Relaxed point defects in GeAs4Se8 (F-43m)

Each is one defect in a periodic cell, named by the atoms that it adds and removes. Nearby atoms may have rearranged, and its site needn't be the most stable one. Unless it was free, the lattice is the bulk crystal's, which may come from another functional.

Se in place of one Ge atom (As16Ge3Se33, charge +2), relaxed in r2SCAN+rVV10:
52
Lattice="0 10.9749 0 -10.9749 0 0 0 0 10.9749" pbc="T T T"
Se -10.959 0.025 0.004
As -6.701 1.291 1.262
Se -4.18 1.317 1.31
Se -1.318 4.195 1.318
As -9.685 4.28 1.262
As -1.276 6.722 1.275
Se -9.658 6.798 1.309
Se -6.786 9.657 1.323
As -4.259 9.701 1.276
Se -9.587 1.369 1.444
Se -6.817 4.148 1.35
Se -4.132 6.84 1.394
Se -1.367 9.616 1.376
Se -6.885 1.369 4.121
Se -9.609 4.09 4.116
Se -1.394 6.839 4.127
Se -4.139 9.582 4.129
Se -1.32 1.316 4.199
As -6.729 4.244 4.226
Se -4.173 4.185 4.169
As -4.255 6.722 4.248
Se -6.792 6.802 4.171
Se -9.66 9.656 4.206
As -9.721 1.258 4.289
As -1.277 9.703 4.264
Ge -5.477 0.027 5.463
Ge -10.949 5.499 5.459
As -1.27 1.282 6.723
As -4.234 4.242 6.727
As -6.733 6.74 6.73
As -9.697 9.706 6.721
Se -9.655 1.325 6.794
Se -1.354 4.142 6.815
Se -6.803 4.172 6.799
Se -4.176 6.801 6.789
Se -6.833 9.625 6.822
Se -1.329 9.652 6.795
Se -4.133 1.366 6.876
Se -9.613 6.844 6.876
Se -6.771 1.33 9.643
Se -1.419 1.352 9.577
Se -4.119 4.091 9.604
Se -9.64 4.219 9.637
Se -6.878 6.847 9.606
Se -9.624 9.562 9.606
As -4.272 1.257 9.71
As -1.265 4.276 9.682
As -9.716 6.71 9.709
Se -1.314 6.791 9.654
As -6.706 9.709 9.689
Se -4.193 9.656 9.655
Ge -5.462 5.503 10.944

Se in place of one Ge atom (As16Ge3Se33, charge +1, atomic moments summing to 0.7 μB), loosely relaxed in r2SCAN+rVV10:
52
Lattice="0 10.9749 0 -10.9749 0 0 0 0 10.9749" pbc="T T T"
As -6.722 1.285 1.261
Se -4.163 1.302 1.286
Se -6.824 4.145 1.342
Se -1.303 4.177 1.302
As -9.689 4.255 1.26
As -1.266 6.73 1.266
Se -9.674 6.809 1.284
Se -6.8 9.668 1.308
As -4.247 9.712 1.266
Se -4.13 6.844 1.386
Se -1.378 9.597 1.388
Se -9.551 1.409 1.513
Se -6.878 1.369 4.128
Se -9.608 4.097 4.124
Se -1.386 6.841 4.125
Se -4.136 9.59 4.126
Se -1.294 1.299 4.178
As -6.737 4.236 4.221
Se -4.178 4.192 4.175
As -4.243 6.733 4.237
Se -6.784 6.798 4.176
Se -9.678 9.68 4.188
As -1.268 9.711 4.247
As -9.717 1.26 4.277
Ge -5.475 0.025 5.464
Ge -10.95 5.502 5.46
As -1.27 1.278 6.74
As -4.228 4.235 6.736
As -6.741 6.749 6.738
As -9.702 9.708 6.741
Se -9.68 1.299 6.832
Se -1.345 4.141 6.823
Se -6.799 4.177 6.794
Se -4.18 6.797 6.78
Se -6.836 9.633 6.829
Se -1.314 9.665 6.805
Se -4.14 1.367 6.872
Se -9.61 6.837 6.871
Se -1.488 1.395 9.55
Se -4.128 4.099 9.603
Se -6.872 6.842 9.605
Se -9.587 9.499 9.573
Se -6.809 1.309 9.666
As -4.261 1.26 9.707
Se -9.664 4.178 9.662
As -1.262 4.251 9.685
As -9.712 6.72 9.706
Se -1.29 6.802 9.669
As -6.729 9.714 9.692
Se -4.18 9.68 9.669
Ge -5.463 5.506 10.947
Se -10.94 0.044 10.965

As in place of one Se atom (As17Ge4Se31, charge -1), loosely relaxed in r2SCAN+rVV10:
52
Lattice="0 10.9749 0 -10.9749 0 0 0 0 10.9749" pbc="T T T"
As -1.296 6.727 1.238
As -4.248 9.677 1.233
As -6.724 1.27 1.26
Se -4.185 1.295 1.283
Se -6.835 4.14 1.31
As -9.708 4.249 1.264
Se -1.324 4.161 1.303
Se -9.681 6.79 1.285
Se -4.139 6.839 1.345
Se -1.356 9.616 1.335
Se -6.813 9.651 1.301
Se -9.626 1.35 1.389
Se -6.876 1.342 4.124
Se -9.634 4.098 4.13
Se -1.397 6.829 4.108
Se -4.143 9.571 4.102
Se -1.311 1.286 4.179
Se -4.154 4.232 4.2
Se -6.735 6.815 4.204
Se -9.687 9.664 4.177
As -1.276 9.693 4.206
As -9.727 1.253 4.259
As -6.679 4.292 4.281
As -4.175 6.795 4.356
Ge 0 5.503 5.478
Ge -5.471 10.97 5.466
As -1.304 1.226 6.733
As -9.742 9.675 6.731
Se -9.688 1.287 6.782
Se -1.354 4.115 6.83
Se -6.76 4.214 6.809
As -4.16 4.366 6.793
As -6.61 6.814 6.794
As -4.112 6.865 6.841
Se -6.858 9.621 6.825
Se -1.341 9.632 6.784
Se -4.123 1.298 6.877
Se -9.672 6.853 6.883
Se -1.396 1.346 9.611
Se -4.131 4.084 9.588
Se -6.892 6.843 9.589
Se -9.628 9.579 9.611
Se -4.197 9.66 9.648
As -4.251 1.221 9.686
Se -6.786 1.298 9.655
Se -9.679 4.188 9.66
As -1.272 4.214 9.696
As -9.753 6.723 9.687
Se -1.317 6.779 9.653
As -6.764 9.705 9.695
Ge -5.471 5.504 10.921
Ge -10.959 0.015 10.961

As in place of one Ge atom (As17Ge3Se32, charge +1), loosely relaxed in r2SCAN+rVV10:
52
Lattice="0 10.9749 0 -10.9749 0 0 0 0 10.9749" pbc="T T T"
As -6.717 1.278 1.265
Se -4.198 1.311 1.301
Se -6.834 4.142 1.342
Se -1.319 4.187 1.317
As -9.7 4.262 1.262
As -1.267 6.714 1.268
Se -9.662 6.782 1.303
Se -1.337 9.64 1.339
Se -6.79 9.659 1.316
As -4.263 9.708 1.269
Se -9.634 1.345 1.381
Se -4.129 6.845 1.39
Se -6.878 1.36 4.121
Se -9.617 4.1 4.121
Se -1.388 6.845 4.125
Se -4.131 9.588 4.126
Se -1.301 1.311 4.196
As -6.742 4.232 4.223
Se -4.185 4.199 4.184
As -4.237 6.738 4.235
Se -6.776 6.79 4.185
Se -9.665 9.674 4.195
As -9.715 1.261 4.259
As -1.268 9.708 4.257
Ge -5.47 0.023 5.469
Ge -10.954 5.507 5.469
As -1.265 1.276 6.721
As -4.226 4.233 6.744
As -6.742 6.749 6.744
As -9.699 9.711 6.718
Se -9.661 1.316 6.766
Se -1.343 4.143 6.835
Se -6.796 4.18 6.794
Se -4.185 6.791 6.776
Se -6.834 9.633 6.834
Se -1.317 9.66 6.787
Se -4.126 1.359 6.88
Se -9.617 6.851 6.88
Se -1.377 1.343 9.627
Se -4.123 4.099 9.614
Se -6.878 6.851 9.614
Se -9.632 9.597 9.627
Se -6.767 1.318 9.658
As -4.262 1.26 9.711
Se -9.655 4.209 9.654
As -1.262 4.263 9.694
As -9.716 6.714 9.714
Se -1.304 6.784 9.661
As -6.715 9.712 9.695
Se -4.196 9.673 9.662
As -10.965 0.01 10.964
Ge -5.469 5.507 10.953

As in place of one Ge atom (As17Ge3Se32, charge -1), loosely relaxed in r2SCAN+rVV10:
52
Lattice="0 10.9749 0 -10.9749 0 0 0 0 10.9749" pbc="T T T"
As -6.796 1.274 1.249
As -9.704 4.18 1.249
As -1.209 6.762 1.208
As -4.213 9.769 1.208
Se -4.171 1.326 1.258
Se -6.847 4.13 1.337
Se -1.317 4.194 1.314
Se -9.65 6.8 1.259
Se -6.779 9.661 1.314
Se -1.256 9.716 1.261
Se -4.13 6.846 1.368
Se -9.554 1.413 1.678
Se -6.872 1.378 4.145
Se -9.599 4.104 4.145
Se -1.365 6.847 4.125
Se -4.129 9.612 4.125
Se -1.258 1.326 4.168
As -6.744 4.232 4.222
Se -4.175 4.201 4.172
Se -6.775 6.802 4.173
As -4.224 6.752 4.222
Se -9.65 9.719 4.174
As -1.208 9.77 4.206
As -9.694 1.283 4.301
Ge -5.475 0.023 5.474
Ge -10.954 5.503 5.474
As -4.226 4.233 6.743
As -6.743 6.751 6.744
As -1.253 1.274 6.797
Se -1.338 4.132 6.846
Se -6.798 4.179 6.796
Se -4.174 6.803 6.775
Se -6.845 9.639 6.847
As -9.705 9.725 6.796
Se -1.317 9.661 6.779
Se -4.148 1.379 6.874
Se -9.599 6.829 6.874
Se -9.699 1.278 6.986
Se -1.675 1.416 9.547
Se -4.147 4.105 9.595
Se -6.872 6.829 9.595
Se -1.258 6.802 9.649
Se -9.559 9.302 9.556
Se -4.174 9.718 9.648
Se -6.985 1.279 9.696
As -4.297 1.285 9.692
Se -9.697 3.993 9.695
As -1.251 4.18 9.697
As -9.692 6.677 9.691
As -6.794 9.727 9.698
As -10.841 0.131 10.848
Ge -5.475 5.502 10.953

Ge in place of one Se atom (As16Ge5Se31, charge -2), loosely relaxed in r2SCAN+rVV10:
52
Lattice="0 10.9749 0 -10.9749 0 0 0 0 10.9749" pbc="T T T"
Ge -5.47 5.5 0.049
As -7.019 1.208 1.234
As -9.766 3.951 1.234
Se -4.037 1.326 1.3
Se -1.311 4.103 1.31
As -1.125 6.755 1.286
Se -9.644 6.934 1.305
Se -1.366 9.604 1.308
Se -6.869 9.662 1.308
As -4.215 9.846 1.283
Ge -9.55 1.418 1.415
Se -6.845 4.127 1.38
Se -4.13 6.84 1.41
As -9.765 1.207 3.949
Se -1.29 1.303 4.109
Se -6.897 1.401 4.127
Se -9.57 4.077 4.131
Se -1.347 6.826 4.125
Se -4.146 9.624 4.123
Se -9.668 9.68 4.106
As -6.763 4.208 4.175
Se -4.173 4.184 4.167
As -4.241 6.729 4.22
Se -6.786 6.797 4.168
As -1.244 9.728 4.209
Ge -5.483 0.077 5.457
Ge -10.895 5.488 5.46
As -4.25 4.202 6.724
As -6.771 6.722 6.724
As -1.138 1.291 6.762
Se -4.177 1.412 6.848
Se -1.308 4.132 6.823
Se -6.805 4.167 6.794
Se -4.183 6.789 6.779
Se -6.841 9.663 6.819
Se -1.288 9.684 6.777
As -9.678 9.834 6.758
Se -9.667 1.304 6.907
Se -9.559 6.795 6.85
Se -1.42 1.311 9.559
Se -4.14 4.113 9.636
Se -6.858 6.83 9.637
Se -9.657 9.549 9.56
Se -6.847 1.304 9.689
Se -9.666 4.123 9.69
As -1.239 4.221 9.709
Se -1.256 6.773 9.689
As -6.751 9.732 9.71
Se -4.197 9.714 9.686
As -4.227 1.303 9.841
As -9.666 6.744 9.846
Ge -10.946 0.023 10.944

Ge in place of one Se atom (As16Ge5Se31, charge -1, atomic moments summing to 0.6 μB), loosely relaxed in r2SCAN+rVV10:
52
Lattice="0 10.9749 0 -10.9749 0 0 0 0 10.9749" pbc="T T T"
Ge -10.93 0.04 0.036
As -6.914 1.257 1.202
As -9.715 4.055 1.202
Se -4.056 1.296 1.294
Se -6.865 4.107 1.326
Se -1.292 4.102 1.316
As -1.185 6.741 1.268
Se -9.675 6.915 1.296
Se -1.388 9.582 1.306
Se -6.868 9.679 1.315
As -4.228 9.786 1.267
Se -4.14 6.83 1.392
Ge -9.497 1.472 1.474
As -9.748 1.223 3.985
Se -1.288 1.315 4.126
Se -6.876 1.398 4.099
Se -9.573 4.096 4.1
Se -1.362 6.826 4.129
Se -4.145 9.609 4.129
Se -9.655 9.683 4.126
As -6.755 4.217 4.216
Se -4.163 4.186 4.165
As -4.238 6.733 4.243
Se -6.785 6.809 4.165
As -1.243 9.728 4.25
Ge -5.49 0.063 5.459
Ge -10.909 5.481 5.461
As -4.234 4.208 6.722
As -6.764 6.739 6.722
As -1.128 1.29 6.762
Se -1.307 4.118 6.828
Se -6.805 4.167 6.794
Se -4.17 6.802 6.781
Se -6.852 9.664 6.826
Se -1.299 9.672 6.794
As -9.68 9.843 6.761
Se -4.17 1.393 6.864
Se -9.579 6.801 6.865
Se -9.661 1.31 6.953
Se -1.419 1.3 9.608
Se -4.137 4.086 9.62
Se -6.885 6.834 9.621
Se -9.67 9.551 9.608
Se -6.826 1.314 9.66
Se -9.656 4.143 9.66
As -1.24 4.2 9.715
Se -1.301 6.767 9.668
As -6.771 9.73 9.715
Se -4.204 9.671 9.667
As -4.207 1.245 9.787
As -9.727 6.763 9.789
Ge -5.474 5.497 10.969

Ge in place of one As atom (As15Ge5Se32, charge +1), loosely relaxed in r2SCAN+rVV10:
52
Lattice="0 10.9749 0 -10.9749 0 0 0 0 10.9749" pbc="T T T"
Ge -5.5 5.47 0.085
As -6.773 1.217 1.2
As -9.755 4.192 1.204
As -1.259 6.733 1.242
As -4.241 9.713 1.239
Se -4.201 1.289 1.274
Se -1.332 4.148 1.281
Se -9.684 6.766 1.271
Se -6.825 9.636 1.284
Se -1.37 9.601 1.344
Se -9.639 1.33 1.363
Se -6.861 4.107 1.515
Se -4.15 6.824 1.453
Se -6.841 1.537 4.069
Se -9.435 4.126 4.072
Se -1.309 6.792 4.108
Se -4.18 9.661 4.107
As -9.751 1.221 4.186
Se -1.313 1.269 4.153
Se -4.194 4.224 4.227
Se -6.746 6.775 4.225
Se -9.7 9.657 4.154
As -1.282 9.687 4.225
Ge -6.714 4.253 4.306
As -4.2 6.772 4.275
Ge -5.489 0.114 5.464
Ge -10.857 5.482 5.464
As -1.246 1.248 6.738
As -9.72 9.725 6.737
Se -9.668 1.302 6.759
Se -1.301 4.131 6.794
Se -6.767 4.199 6.834
As -4.194 4.261 6.801
As -6.712 6.772 6.8
Se -4.148 6.823 6.815
Se -1.319 9.649 6.798
Se -6.838 9.669 6.794
Se -4.127 1.41 6.874
Se -9.559 6.843 6.873
Se -6.803 1.278 9.636
Se -1.412 1.334 9.594
Se -9.697 4.171 9.64
Se -9.632 9.559 9.593
As -4.237 1.231 9.71
Se -4.177 4.077 9.665
As -1.276 4.224 9.684
As -9.736 6.733 9.708
Se -6.893 6.793 9.666
Se -1.307 6.782 9.653
As -6.749 9.699 9.687
Se -4.188 9.662 9.65
Ge -0.014 10.953 10.936

Ge in place of one As atom (As15Ge5Se32, charge -1), relaxed in r2SCAN+rVV10:
52
Lattice="0 10.9749 0 -10.9749 0 0 0 0 10.9749" pbc="T T T"
As -6.726 1.266 1.27
Se -4.17 1.306 1.298
Se -6.829 4.143 1.334
As -9.707 4.24 1.269
Se -1.31 4.176 1.325
As -1.257 6.743 1.272
Se -9.662 6.802 1.302
Se -1.339 9.629 1.347
Se -6.792 9.663 1.327
As -4.228 9.709 1.274
Se -9.612 1.361 1.397
Se -4.135 6.84 1.372
Se -6.845 1.321 4.128
Se -9.645 4.118 4.127
Se -1.407 6.879 4.131
Se -4.087 9.56 4.13
As -9.71 1.265 4.241
Se -1.279 1.328 4.181
Ge -6.81 4.155 4.176
Se -4.147 4.163 4.172
As -4.305 6.669 4.196
Se -6.811 6.819 4.163
Se -9.64 9.694 4.181
As -1.25 9.716 4.236
Ge -0.017 5.51 5.464
Ge -5.454 10.947 5.466
As -1.245 1.275 6.736
As -4.288 4.192 6.691
As -6.782 6.673 6.683
Se -4.212 6.749 6.747
As -9.688 9.729 6.735
Se -9.647 1.321 6.789
Se -1.303 9.666 6.802
Se -4.113 1.327 6.873
Se -6.821 4.144 6.858
Se -1.345 4.151 6.862
Se -9.64 6.852 6.871
Se -6.821 9.627 6.863
Se -1.379 1.358 9.618
Se -4.097 4.102 9.623
Se -6.872 6.875 9.624
Se -9.612 9.591 9.618
Se -6.778 1.322 9.672
As -4.241 1.264 9.72
Se -9.655 4.193 9.674
As -1.259 4.247 9.706
As -9.709 6.73 9.723
Se -1.296 6.794 9.666
As -6.729 9.72 9.707
Se -4.179 9.682 9.671
Ge -5.48 5.493 10.932
Ge -10.951 0.018 10.961
